Relaxed structures: F-43m LiZnP(110) on Pm-3m BaSnO3(110)

1 cell of LiZnP(110) on 1 of BaSnO3(110), with [1-10] along [001]; the film is strained by +2.5% and +2.5% in the plane and −0.9% along its normal. The learned potential PET-MAD placed the film on the substrate, for up to three pairs of terminations. DFT then relaxed up to 6 Å on each side of the interface, with the rest of the substrate held and the rest of the film rigid, and the same atoms of each slab alone.

The interface (7 Ba, 11 Li, 21 O, 11 P, 7 Sn and 11 Zn atoms), relaxed in r2SCAN+rVV10:
68
Lattice="4.1233 0 0 0 5.8312 0 0 0 56" pbc="T T F"
O 2.063 4.471 7.181
Ba 0.001 5.684 8.189
O 0.001 2.621 8.333
Sn 2.063 2.974 8.43
O 2.062 1.304 9.628
O 2.058 4.23 10.001
O 4.123 0.017 11.26
Ba 4.121 2.889 11.311
Sn 2.061 5.826 11.264
O 2.062 1.458 12.733
O 2.062 4.373 12.733
Ba 0 0 14.191
O 0 2.916 14.191
Sn 2.062 2.916 14.191
O 2.062 1.458 15.649
O 2.062 4.373 15.649
O 0 0 17.106
Sn 2.062 0 17.106
Ba 0 2.916 17.106
O 2.062 1.458 18.564
O 2.062 4.373 18.564
Ba 0 0 20.022
O 0 2.916 20.022
Sn 2.062 2.916 20.022
O 2.062 1.458 21.48
O 2.062 4.373 21.48
O 0 0.016 22.934
Ba 0 2.901 22.909
Sn 2.062 5.823 22.936
O 2.061 4.314 24.319
O 2.062 1.302 24.564
O 0 2.832 25.648
Sn 2.061 2.933 25.809
Ba 0.001 5.697 25.861
O 2.065 4.29 27.272
Li 2.068 5.657 28.602
P 0.011 1.507 28.713
Zn 2.073 2.866 28.868
Zn 0.012 0.054 30.684
Li 0.012 2.984 30.715
P 2.074 4.428 30.757
Li 2.074 0.078 32.714
P 0.012 1.509 32.723
Zn 2.073 2.954 32.72
Zn 0.012 0.053 34.709
Li 0.01 2.991 34.709
P 2.074 4.429 34.71
Li 2.072 0.075 36.702
P 0.012 1.513 36.703
Zn 2.074 2.969 36.702
Zn 0.012 0.053 38.695
Li 0.01 2.991 38.695
P 2.074 4.429 38.697
Li 2.072 0.075 40.689
P 0.012 1.513 40.69
Zn 2.074 2.969 40.688
Zn 0.012 0.053 42.682
Li 0.01 2.991 42.682
P 2.074 4.429 42.683
Li 2.074 0.074 44.665
P 0.013 1.505 44.65
Zn 2.073 2.954 44.658
Li 0.012 3.051 46.584
Zn 0.013 0.099 46.681
P 2.074 4.468 46.696
Zn 2.074 2.617 48.215
P 0.013 1.52 48.635
Li 2.072 0.037 48.819

The strained slab of F-43m LiZnP(110) alone (11 Li, 11 P and 11 Zn atoms), relaxed in r2SCAN+rVV10:
33
Lattice="4.1233 0 0 0 5.8312 0 0 0 33.6" pbc="T T F"
Li 2.071 0.013 6.63
P 0.01 1.516 6.84
Zn 2.071 2.602 7.294
Zn 0.01 0.092 8.793
P 2.071 4.459 8.8
Li 0.009 3.039 8.894
Li 2.071 0.065 10.821
P 0.009 1.507 10.843
Zn 2.071 2.952 10.84
Zn 0.009 0.051 12.816
Li 0.008 2.988 12.816
P 2.071 4.426 12.818
Li 2.069 0.073 14.809
P 0.009 1.511 14.811
Zn 2.071 2.966 14.809
Zn 0.009 0.051 16.802
Li 0.008 2.988 16.803
P 2.071 4.426 16.804
Li 2.069 0.073 18.796
P 0.009 1.511 18.797
Zn 2.071 2.966 18.796
Zn 0.009 0.051 20.789
Li 0.008 2.988 20.789
P 2.071 4.426 20.79
Li 2.072 0.072 22.772
P 0.01 1.503 22.757
Zn 2.071 2.952 22.765
Li 0.009 3.048 24.691
Zn 0.011 0.096 24.788
P 2.071 4.466 24.804
Zn 2.071 2.614 26.322
P 0.01 1.518 26.742
Li 2.069 0.035 26.926
